Relaxed structures: Im-3m Nb(110) on I-43d Cu15Si4(110)

8 cells of Nb(110) on 1 of Cu15Si4(110), with [1-1-2] along [1-1-1]; the film is strained by +2.9% and +2.9% in the plane and −4.3% along its normal. The learned potential PET-MAD placed the film on the substrate, for up to three pairs of terminations. DFT then relaxed up to 6 Å on each side of the interface, with the rest of the substrate held and the rest of the film rigid, and the same atoms of each slab alone.

The interface (60 Cu, 40 Nb and 16 Si atoms), relaxed in r2SCAN+rVV10:
116
Lattice="8.3064 0 0 -2.7688 7.8314 0 0 0 38.4" pbc="T T F"
Cu 5.625 3.767 7.512
Cu 3.736 5.612 7.663
Cu 7.495 2.085 7.837
Cu 1.815 7.349 7.96
Cu 1.084 0.496 8.103
Cu -0.474 4.416 8.319
Cu 3.458 3.32 8.503
Cu 5.95 6.002 8.589
Si 5.299 1.698 8.697
Cu 4.199 7.748 8.829
Si 1.13 2.696 9.145
Cu 1.772 5.087 9.067
Si -0.173 6.614 9.211
Cu 3.103 1.137 9.523
Cu 5.617 3.855 9.958
Si 3.919 5.54 10.017
Cu 7.265 2.027 10.298
Cu 2.078 7.365 10.298
Cu 0.928 0.45 10.455
Cu 0.029 4.519 10.712
Cu 2.798 3.382 10.845
Cu 6.217 5.903 11.096
Cu 4.987 1.856 11.181
Cu 4.245 7.452 11.377
Cu 0.067 6.872 11.643
Cu 0.705 2.487 11.894
Cu 2.251 5.554 11.897
Si 6.679 3.577 12.172
Cu 4.489 4.579 12.246
Cu 2.837 1.383 12.393
Si 0.735 0 12.731
Si 4.888 0 12.731
Cu 7 1.381 13.071
Cu 0.353 4.597 13.229
Si 2.524 3.569 13.331
Cu 4.845 2.447 13.578
Cu -1.878 5.584 13.569
Cu 4.231 6.846 13.756
Cu 0.078 7.436 14.097
Cu 0.891 1.85 14.258
Cu 2.077 5.873 14.426
Cu 6.985 3.414 14.595
Cu 4.216 4.51 14.755
Cu 5.008 0.361 15.279
Cu 3.147 2.098 15.257
Cu -2.129 7.327 15.28
Si -0.254 5.526 15.521
Cu 1.433 3.853 15.556
Cu 7.254 1.126 15.924
Si 5.344 2.632 16.184
Si 3.913 6.559 16.196
Cu 5.867 5.097 16.459
Cu -0.033 7.731 16.508
Si 1.206 1.659 16.675
Cu -0.673 3.352 16.871
Cu 1.699 6.058 16.971
Cu 3.648 4.279 17.091
Cu 3.59 1.995 17.689
Cu 5.672 7.349 17.741
Cu 5.673 0.518 17.873
Cu -0.558 5.578 17.92
Cu 1.433 3.679 17.978
Cu 5.875 3.213 18.536
Cu -0.199 1.769 18.705
Cu 3.468 6.024 18.671
Cu 0.47 7.761 18.802
Cu 5.718 5.54 19.557
Cu 2.181 2.159 19.757
Si -0.434 3.758 19.849
Si 3.991 3.931 19.779
Si 1.129 0.107 19.918
Cu 4.653 1.661 20.025
Cu 1.803 4.679 20.078
Cu 4.371 7.797 20.065
Cu -0.33 6.039 20.249
Si 2.099 7.116 20.253
Nb 5.974 3.829 21.83
Nb 0.36 1.917 21.86
Nb 3.097 0.119 22.007
Nb 3.375 5.753 22.027
Nb 3.176 2.924 22.113
Nb -2.331 6.754 22.148
Nb 5.958 0.936 22.212
Nb 0.463 4.817 22.321
Nb 1.79 0.951 24.306
Nb 4.59 1.918 24.348
Nb -0.952 2.889 24.276
Nb 4.62 4.824 24.312
Nb 1.827 6.811 24.332
Nb 1.833 3.864 24.372
Nb -0.949 5.83 24.364
Nb 4.591 7.793 24.35
Nb 5.975 0.926 26.514
Nb 0.437 1.905 26.514
Nb 3.206 2.884 26.514
Nb 5.975 3.862 26.514
Nb 0.437 4.841 26.514
Nb 3.206 5.82 26.514
Nb -2.332 6.799 26.514
Nb 0.437 7.778 26.514
Nb 1.823 0.929 28.777
Nb 4.592 1.908 28.777
Nb -0.946 2.887 28.777
Nb 1.823 3.866 28.777
Nb 4.592 4.845 28.777
Nb -0.946 5.823 28.777
Nb 1.823 6.802 28.777
Nb 4.592 7.781 28.777
Nb 5.977 0.935 30.914
Nb 0.439 1.914 30.914
Nb 3.208 2.893 30.914
Nb 5.977 3.872 30.914
Nb 0.439 4.85 30.914
Nb 3.208 5.829 30.914
Nb -2.33 6.808 30.914
Nb 0.439 7.787 30.914

The slab of I-43d Cu15Si4(110) alone (60 Cu and 16 Si atoms), relaxed in r2SCAN+rVV10:
76
Lattice="8.3064 0 0 -2.7688 7.8314 0 0 0 25.92" pbc="T T F"
Cu 5.625 3.767 6.615
Cu 3.736 5.612 6.766
Cu 7.495 2.085 6.939
Cu 1.815 7.349 7.062
Cu 1.084 0.496 7.206
Cu -0.474 4.416 7.422
Cu 3.458 3.32 7.606
Cu 5.95 6.002 7.692
Si 5.299 1.698 7.8
Cu 4.199 7.748 7.932
Si 1.13 2.696 8.248
Cu 1.772 5.087 8.17
Si -0.173 6.614 8.314
Cu 3.103 1.137 8.626
Cu 5.617 3.855 9.06
Si 3.919 5.54 9.12
Cu 7.265 2.027 9.401
Cu 2.078 7.365 9.401
Cu 0.928 0.45 9.558
Cu 0.029 4.519 9.815
Cu 2.798 3.382 9.948
Cu 6.217 5.903 10.199
Cu 4.987 1.856 10.284
Cu 4.245 7.452 10.479
Cu 0.067 6.872 10.746
Cu 0.705 2.487 10.996
Cu 2.251 5.554 11
Si 6.679 3.577 11.275
Cu 4.489 4.579 11.349
Cu 2.837 1.383 11.496
Si 0.735 0 11.834
Si 4.888 0 11.834
Cu 7 1.381 12.174
Cu 0.353 4.597 12.332
Si 2.524 3.569 12.433
Cu 4.845 2.447 12.681
Cu -1.878 5.584 12.672
Cu 4.231 6.846 12.859
Cu 0.078 7.436 13.2
Cu 0.891 1.85 13.36
Cu 2.077 5.873 13.529
Cu 6.985 3.414 13.698
Cu 4.216 4.51 13.858
Cu 5.046 0.406 14.192
Cu 3.121 2.05 14.326
Cu -2.058 7.358 14.386
Si -0.22 5.54 14.62
Cu 1.412 3.827 14.659
Cu 7.266 1.198 14.862
Si 3.895 6.529 15.185
Si 5.301 2.646 15.279
Cu 5.911 5.116 15.493
Cu 0.154 7.728 15.71
Si 1.144 1.575 15.787
Cu -0.774 3.403 16.127
Cu 1.791 5.938 16.137
Cu 3.75 4.343 16.298
Cu 5.638 0.516 16.6
Cu 5.471 7.333 16.717
Cu 3.484 1.979 16.779
Cu -0.535 5.769 16.996
Cu 1.494 3.524 17.061
Cu 5.59 2.823 17.837
Cu -0.427 1.707 17.872
Cu 1.778 0.6 17.974
Cu 3.464 6.26 18.007
Si 1.185 7.41 18.125
Cu 5.606 5.194 18.307
Si -0.661 3.951 18.635
Si 3.451 3.913 18.654
Cu 1.37 5.196 18.837
Cu 5.981 0.612 19.049
Si 5.398 7.486 19.12
Cu 3.696 1.662 19.197
Cu 1.407 2.746 19.314
Cu -0.789 6.385 19.308

The strained slab of Im-3m Nb(110) alone (40 Nb atoms), relaxed in r2SCAN+rVV10:
40
Lattice="8.3064 0 0 -2.7688 7.8314 0 0 0 22.4" pbc="T T F"
Nb 5.969 0.947 6.835
Nb 0.432 1.926 6.835
Nb 3.2 2.905 6.835
Nb 5.969 3.884 6.835
Nb 0.432 4.863 6.835
Nb 3.2 5.842 6.835
Nb -2.337 6.821 6.835
Nb 0.432 7.8 6.835
Nb 1.817 0.946 9.001
Nb 4.586 1.925 9.001
Nb -0.952 2.904 9.001
Nb 1.817 3.883 9.001
Nb 4.586 4.862 9.001
Nb -0.952 5.84 9.001
Nb 1.817 6.819 9.001
Nb 4.586 7.798 9.001
Nb 5.972 0.946 11.198
Nb 0.434 1.925 11.198
Nb 3.203 2.904 11.198
Nb 5.972 3.882 11.198
Nb 0.434 4.861 11.198
Nb 3.203 5.84 11.198
Nb -2.334 6.819 11.198
Nb 0.434 7.798 11.198
Nb 1.82 0.949 13.462
Nb 4.589 1.928 13.462
Nb -0.948 2.906 13.462
Nb 1.82 3.885 13.462
Nb 4.589 4.864 13.462
Nb -0.948 5.843 13.462
Nb 1.82 6.822 13.462
Nb 4.589 7.801 13.462
Nb 5.974 0.955 15.598
Nb 0.436 1.933 15.598
Nb 3.205 2.912 15.598
Nb 5.974 3.891 15.598
Nb 0.436 4.87 15.598
Nb 3.205 5.849 15.598
Nb -2.333 6.828 15.598
Nb 0.436 7.807 15.598

The interface (60 Cu, 40 Nb and 16 Si atoms), relaxed in r2SCAN+rVV10:
116
Lattice="8.3064 0 0 -2.7688 7.8314 0 0 0 38.4" pbc="T T F"
Cu 3.603 5.786 7.565
Cu 7.437 2.219 7.944
Cu 1.699 7.409 7.899
Cu 0.985 0.566 8.042
Cu -0.378 4.572 8.169
Cu 5.916 6.05 8.421
Cu 3.622 3.475 8.517
Si 5.267 1.695 8.633
Cu 4.169 7.779 8.752
Si 1.172 2.807 8.954
Cu 1.803 5.218 9.071
Si -0.24 6.702 9.139
Cu 3.031 1.25 9.344
Cu 5.9 3.842 9.493
Si 4.037 5.47 9.875
Cu 7.193 1.888 10.34
Cu 2.064 7.584 10.254
Cu 0.965 0.441 10.411
Cu 0.042 4.465 10.584
Cu 2.655 3.437 10.767
Cu -2.055 5.83 10.947
Cu 4.857 2.124 11.035
Cu 4.281 7.357 11.276
Cu 0.071 6.832 11.555
Cu 0.669 2.473 11.821
Cu 2.288 5.644 11.764
Si 6.67 3.586 12.041
Cu 4.48 4.573 12.115
Cu 2.825 1.376 12.254
Si 4.891 0.063 12.634
Si -2.031 7.826 12.677
Cu 7 1.381 12.954
Cu 0.353 4.597 13.112
Si 2.524 3.569 13.214
Cu 4.845 2.447 13.462
Cu -1.878 5.584 13.453
Cu 4.231 6.846 13.639
Cu 0.078 7.436 13.98
Cu 0.891 1.85 14.141
Cu 2.077 5.873 14.31
Cu 6.985 3.414 14.478
Cu 4.216 4.51 14.639
Cu 5.044 0.397 14.979
Cu 3.138 2.118 15.244
Cu -2.086 7.276 15.224
Cu 1.362 3.853 15.43
Si -0.282 5.519 15.397
Cu 7.245 1.11 15.636
Si 5.314 2.621 15.995
Si 3.977 6.585 15.985
Cu 0.09 7.687 16.446
Si 1.148 1.592 16.459
Cu 5.855 5.077 16.466
Cu -0.775 3.174 16.912
Cu 3.567 4.135 16.936
Cu 1.871 6.04 16.893
Cu 5.509 0.675 17.508
Cu -2.208 7.293 17.737
Cu 1.384 3.754 17.824
Cu -0.406 5.505 17.799
Cu 3.103 1.873 17.863
Cu 5.489 3.253 18.255
Cu 3.978 6.111 18.297
Cu 0.415 1.703 18.635
Si 0.903 7.429 18.687
Cu 5.882 5.383 19.532
Cu 1.962 5.356 19.564
Si -0.25 3.767 19.702
Cu 6.695 1.892 19.789
Si 4.036 4.056 19.857
Cu 2.868 7.511 19.899
Cu 4.316 1.673 19.955
Cu 2.034 2.981 20.036
Si 5.203 7.677 20.03
Cu 2.012 0.549 20.069
Cu -0.29 6.035 20.169
Nb 6.284 3.792 21.828
Nb 0.593 1.806 21.945
Nb 3.662 5.732 21.874
Nb 0.932 7.582 22.009
Nb 6.31 0.829 22.141
Nb 0.852 4.664 22.091
Nb -1.932 6.681 22.136
Nb 3.515 2.712 22.194
Nb 4.947 4.717 24.249
Nb 2.162 0.799 24.271
Nb 4.92 1.786 24.338
Nb -0.623 2.794 24.266
Nb 2.166 3.734 24.297
Nb -0.583 5.691 24.299
Nb 2.218 6.662 24.276
Nb 4.962 7.656 24.318
Nb 6.324 0.806 26.467
Nb 0.786 1.785 26.467
Nb 3.555 2.764 26.467
Nb 6.324 3.743 26.467
Nb 0.786 4.722 26.467
Nb 3.555 5.701 26.467
Nb -1.983 6.68 26.467
Nb 0.786 7.659 26.467
Nb 2.172 0.809 28.73
Nb 4.941 1.788 28.73
Nb -0.597 2.767 28.73
Nb 2.172 3.746 28.73
Nb 4.941 4.725 28.73
Nb -0.597 5.704 28.73
Nb 2.172 6.683 28.73
Nb 4.941 7.662 28.73
Nb 6.325 0.815 30.867
Nb 0.788 1.794 30.867
Nb 3.557 2.773 30.867
Nb 6.326 3.752 30.867
Nb 0.788 4.731 30.867
Nb 3.557 5.71 30.867
Nb -1.981 6.689 30.867
Nb 0.788 7.668 30.867

The slab of I-43d Cu15Si4(110) alone (60 Cu and 16 Si atoms), relaxed in r2SCAN+rVV10:
76
Lattice="8.3064 0 0 -2.7688 7.8314 0 0 0 26.88" pbc="T T F"
Cu 3.603 5.786 6.964
Cu 7.437 2.219 7.343
Cu 1.699 7.409 7.297
Cu 0.985 0.566 7.441
Cu -0.378 4.572 7.568
Cu 5.916 6.05 7.82
Cu 3.622 3.475 7.915
Si 5.267 1.695 8.032
Cu 4.169 7.779 8.151
Si 1.172 2.807 8.353
Cu 1.803 5.218 8.47
Si -0.24 6.702 8.537
Cu 3.031 1.25 8.743
Cu 5.9 3.842 8.892
Si 4.037 5.47 9.274
Cu 7.193 1.888 9.738
Cu 2.064 7.584 9.652
Cu 0.965 0.441 9.81
Cu 0.042 4.465 9.982
Cu 2.655 3.437 10.165
Cu -2.055 5.83 10.346
Cu 4.857 2.124 10.434
Cu 4.281 7.357 10.675
Cu 0.071 6.832 10.954
Cu 0.669 2.473 11.22
Cu 2.288 5.644 11.163
Si 6.67 3.586 11.44
Cu 4.48 4.573 11.514
Cu 2.825 1.376 11.652
Si 4.891 0.063 12.033
Si -2.031 7.826 12.076
Cu 7 1.381 12.353
Cu 0.353 4.597 12.511
Si 2.524 3.569 12.613
Cu 4.845 2.447 12.86
Cu -1.878 5.584 12.851
Cu 4.231 6.846 13.038
Cu 0.078 7.436 13.379
Cu 0.891 1.85 13.54
Cu 2.077 5.873 13.708
Cu 6.985 3.414 13.877
Cu 4.216 4.51 14.038
Cu 5.044 0.397 14.378
Cu 3.118 2.014 14.51
Cu -2.053 7.344 14.585
Si -0.197 5.533 14.819
Cu 1.496 3.833 14.869
Cu 7.278 1.206 15.068
Si 5.288 2.631 15.35
Si 3.889 6.524 15.369
Cu 5.923 5.093 15.682
Cu 0.157 7.721 15.903
Si 1.156 1.588 15.963
Cu -0.627 3.472 16.257
Cu 1.786 5.92 16.359
Cu 3.781 4.389 16.576
Cu 5.634 0.478 16.768
Cu 5.468 7.339 16.909
Cu 3.518 1.971 16.97
Cu -0.569 5.803 17.222
Cu 1.57 3.497 17.306
Cu 5.679 2.931 17.622
Cu -0.421 1.76 17.998
Cu 1.775 0.654 18.17
Cu 3.405 6.346 18.309
Si 1.175 7.462 18.335
Cu 5.556 5.278 18.522
Si -0.707 3.983 18.889
Si 3.428 3.986 18.959
Cu 1.311 5.226 19.033
Cu 5.961 0.805 19.22
Si 5.36 7.588 19.305
Cu 3.654 1.714 19.435
Cu 1.341 2.76 19.539
Cu -0.835 6.458 19.52
Cu 5.548 3.212 19.933

The interface (60 Cu, 40 Nb and 16 Si atoms), relaxed in r2SCAN+rVV10:
116
Lattice="8.3064 0 0 -2.7688 7.8314 0 0 0 38.4" pbc="T T F"
Cu 3.493 3.337 7.674
Cu -0.664 4.23 7.655
Si 5.233 1.701 7.836
Cu 5.859 6.022 7.771
Cu 4.12 7.811 7.93
Cu 1.671 4.991 8.125
Si 1.158 2.661 8.341
Si -0.237 6.532 8.33
Cu 3.032 1.139 8.684
Si 3.819 5.537 8.86
Cu 5.515 3.85 8.976
Cu 1.989 7.308 8.996
Cu 0.788 0.359 9.136
Cu 7.27 2.136 9.07
Cu 0.059 4.537 9.906
Cu 2.814 3.38 9.989
Cu -2.07 5.919 10.186
Cu 5.08 1.767 10.256
Cu 4.155 7.436 10.37
Cu 0.083 6.935 10.678
Cu 0.667 2.36 10.849
Cu 2.245 5.622 10.862
Si 6.64 3.557 11.186
Cu 4.476 4.653 11.262
Cu 2.846 1.408 11.486
Si 0.73 0.012 11.704
Si 2.106 7.818 11.774
Cu 6.998 1.373 12.107
Cu 0.366 4.573 12.306
Si 2.524 3.59 12.374
Cu 4.854 2.463 12.595
Cu -1.873 5.589 12.631
Cu 4.231 6.846 12.766
Cu 0.078 7.436 13.107
Cu 0.891 1.85 13.267
Cu 2.077 5.873 13.436
Cu 6.985 3.414 13.605
Cu 4.216 4.51 13.765
Cu 5.044 0.397 14.106
Cu 3.122 2.049 14.293
Cu -2.077 7.342 14.284
Si -0.245 5.527 14.532
Cu 1.447 3.823 14.633
Cu 7.275 1.186 14.791
Si 3.861 6.472 15.108
Si 5.34 2.621 15.195
Cu 5.907 5.124 15.385
Cu 0.156 7.812 15.605
Si 1.187 1.638 15.737
Cu 1.704 5.928 15.865
Cu -0.676 3.447 16.004
Cu 3.792 4.118 16.219
Cu 5.487 0.543 16.45
Cu 5.182 7.479 16.657
Cu -0.413 5.731 16.975
Cu 1.577 3.65 17.181
Cu 3.45 1.888 17.347
Cu 3.249 6.076 17.614
Cu 1.664 0.196 17.739
Cu 5.775 2.818 17.665
Cu -0.1 1.836 17.751
Cu 5.661 5.366 17.807
Si 1.138 7.368 17.903
Cu 6.424 0.449 18.643
Si -0.518 4.005 18.6
Si 3.623 3.898 18.797
Cu 1.516 5.121 19.167
Cu -0.783 6.144 19.578
Si 0.257 0.172 19.699
Cu 1.564 2.788 19.67
Cu 4.321 6.176 19.736
Cu 4.779 1.893 19.809
Cu 2.642 0.654 19.893
Cu 5.741 4.231 19.913
Cu 7.325 2.26 20.05
Cu 2.003 7.184 20.025
Nb 0.396 4.315 21.734
Nb 6.322 0.297 21.831
Nb 3.196 5.173 21.812
Nb 3.295 2.36 21.945
Nb 6.035 6.223 21.904
Nb 0.68 1.414 21.981
Nb 0.545 7.184 22.089
Nb 6.072 3.195 22.189
Nb 1.951 0.33 24.206
Nb 4.721 1.282 24.166
Nb -0.804 2.286 24.224
Nb 1.923 3.306 24.164
Nb 4.68 4.268 24.196
Nb -0.833 5.223 24.153
Nb 1.949 6.201 24.151
Nb 4.722 7.162 24.151
Nb 6.101 0.319 26.365
Nb 0.564 1.298 26.365
Nb 3.332 2.277 26.365
Nb 6.101 3.256 26.365
Nb 0.564 4.235 26.365
Nb 3.332 5.214 26.365
Nb 6.101 6.193 26.365
Nb 0.564 7.172 26.365
Nb 1.949 0.322 28.628
Nb 4.718 1.301 28.628
Nb 7.487 2.28 28.628
Nb 1.949 3.259 28.628
Nb 4.718 4.238 28.628
Nb -0.819 5.217 28.628
Nb 1.949 6.196 28.628
Nb 4.718 7.175 28.628
Nb 6.103 0.328 30.765
Nb 0.565 1.307 30.765
Nb 3.334 2.286 30.765
Nb 6.103 3.265 30.765
Nb 0.565 4.244 30.765
Nb 3.334 5.223 30.765
Nb 6.103 6.202 30.765
Nb 0.565 7.181 30.765

The slab of I-43d Cu15Si4(110) alone (60 Cu and 16 Si atoms), relaxed in r2SCAN+rVV10:
76
Lattice="8.3064 0 0 -2.7688 7.8314 0 0 0 25.92" pbc="T T F"
Cu 3.493 3.337 6.624
Cu -0.664 4.23 6.606
Cu 5.859 6.022 6.721
Si 5.233 1.701 6.787
Cu 4.12 7.811 6.881
Cu 1.671 4.991 7.075
Si 1.158 2.661 7.292
Si -0.237 6.532 7.281
Cu 3.032 1.139 7.635
Si 3.819 5.537 7.811
Cu 5.515 3.85 7.926
Cu 1.989 7.308 7.947
Cu 7.27 2.136 8.02
Cu 0.788 0.359 8.086
Cu 2.814 3.38 8.939
Cu 0.059 4.537 8.856
Cu -2.07 5.919 9.137
Cu 5.08 1.767 9.207
Cu 4.155 7.436 9.32
Cu 0.083 6.935 9.628
Cu 0.667 2.36 9.8
Cu 2.245 5.622 9.813
Si 6.64 3.557 10.137
Cu 4.476 4.653 10.213
Cu 2.846 1.408 10.436
Si 0.73 0.012 10.655
Si 2.106 7.818 10.725
Cu 6.998 1.373 11.057
Si 2.524 3.59 11.324
Cu 0.366 4.573 11.256
Cu 4.854 2.463 11.546
Cu -1.873 5.589 11.581
Cu 4.231 6.846 11.716
Cu 0.078 7.436 12.057
Cu 0.891 1.85 12.218
Cu 2.077 5.873 12.386
Cu 6.985 3.414 12.555
Cu 4.216 4.51 12.716
Cu 5.044 0.397 13.056
Cu 3.122 2.049 13.243
Cu -2.077 7.342 13.234
Si -0.245 5.527 13.482
Cu 1.447 3.823 13.584
Cu 7.275 1.186 13.741
Si 5.299 2.65 14.044
Si 3.926 6.56 14.072
Cu 5.894 5.088 14.411
Si 1.145 1.623 14.638
Cu 0.046 7.726 14.578
Cu -0.644 3.453 14.923
Cu 1.713 5.93 14.922
Cu 3.682 4.321 15.169
Cu 5.602 0.622 15.429
Cu 5.663 7.28 15.647
Cu 3.516 1.962 15.74
Cu -0.53 5.714 15.959
Cu 1.501 3.497 16.108
Cu 5.667 3.017 16.337
Cu -0.534 1.642 16.497
Cu 3.497 6.392 16.497
Si 1.142 7.505 16.792
Cu 1.753 0.773 16.887
Cu 5.572 5.271 17.331
Si 3.524 4.007 17.609
Si -0.604 3.923 17.679
Cu 1.438 5.333 17.751
Cu 5.897 0.676 17.954
Si 5.382 7.533 18.13
Cu 3.663 1.752 18.277
Cu -0.775 6.357 18.274
Cu 1.55 3 18.502
Cu 5.641 3.135 18.695
Cu 3.551 6.14 18.835
Cu -0.53 1.895 18.96
Cu 1.29 7.373 19.141
Cu 1.679 0.696 19.318
